Relaxed crystal structures

Pd21Ge8 (I41/a), relaxed in r2SCAN:
{"group": "I4_1/a", "origin": 2, "cell": {"a": 13.143, "c": 10.067}, "sites": [["Pd", "4a", 0, 0.25, 0.125], ["Pd", "16f", 0.0143, 0.03, 0.1359], ["Pd", "16f", 0.0533, 0.3394, 0.7281], ["Pd", "16f", 0.0821, 0.3575, 0.3462], ["Pd", "16f", 0.0911, 0.0032, 0.4274], ["Pd", "16f", 0.2023, 0.4724, 0.1384], ["Ge", "16f", 0.0958, 0.3737, 0.9713], ["Ge", "16f", 0.0968, 0.0468, 0.677]]}

TmNi2Ge2 (I4/mmm), relaxed in r2SCAN:
{"group": "I4/mmm", "cell": {"a": 4.008, "c": 9.662}, "sites": [["Tm", "2a", 0, 0, 0], ["Ni", "4d", 0, 0.5, 0.25], ["Ge", "4e", 0, 0, 0.3719]]}

Ta5Ge3 (I4/mcm), relaxed in r2SCAN:
{"group": "I4/mcm", "cell": {"a": 6.627, "c": 12.023}, "sites": [["Ta", "4c", 0, 0, 0], ["Ta", "16l", 0.1608, 0.6608, 0.1539], ["Ge", "4a", 0, 0, 0.25], ["Ge", "8h", 0.364, 0.864, 0]]}

NdCo2Ge2 (I4/mmm), relaxed in r2SCAN:
{"group": "I4/mmm", "cell": {"a": 4.087, "c": 9.97}, "sites": [["Nd", "2a", 0, 0, 0], ["Co", "4d", 0, 0.5, 0.25], ["Ge", "4e", 0, 0, 0.3656]]}

NdZnGe (P63/mmc), relaxed in r2SCAN:
{"group": "P6_3/mmc", "cell": {"a": 4.247, "c": 16.72}, "sites": [["Nd", "2a", 0, 0, 0], ["Nd", "2b", 0, 0, 0.25], ["Zn", "4f", "1/3", "2/3", 0.1406], ["Ge", "4f", "1/3", "2/3", 0.6168]]}

Y3Cu4Ge4 (Immm), relaxed in r2SCAN:
{"group": "Immm", "cell": {"a": 4.184, "b": 6.628, "c": 13.88}, "sites": [["Y", "2a", 0, 0, 0], ["Y", "4j", 0.5, 0, 0.3693], ["Cu", "8l", 0, 0.3119, 0.3314], ["Ge", "4h", 0, 0.1907, 0.5], ["Ge", "4i", 0, 0, 0.2169]]}

Tm2Rh3Ge5 (C2/c), relaxed in r2SCAN:
{"group": "C2/c", "cell": {"a": 11.566, "b": 11.815, "c": 5.864, "beta": 119.66}, "sites": [["Tm", "8f", 0.227, 0.1362, 0.2268], ["Rh", "4e", 0, 0.5007, 0.25], ["Rh", "8f", 0.1068, 0.1433, 0.6111], ["Ge", "4e", 0, 0.0027, 0.25], ["Ge", "4e", 0, 0.2797, 0.25], ["Ge", "4e", 0, 0.7169, 0.25], ["Ge", "8f", 0.1653, 0.4036, 0.1654]]}
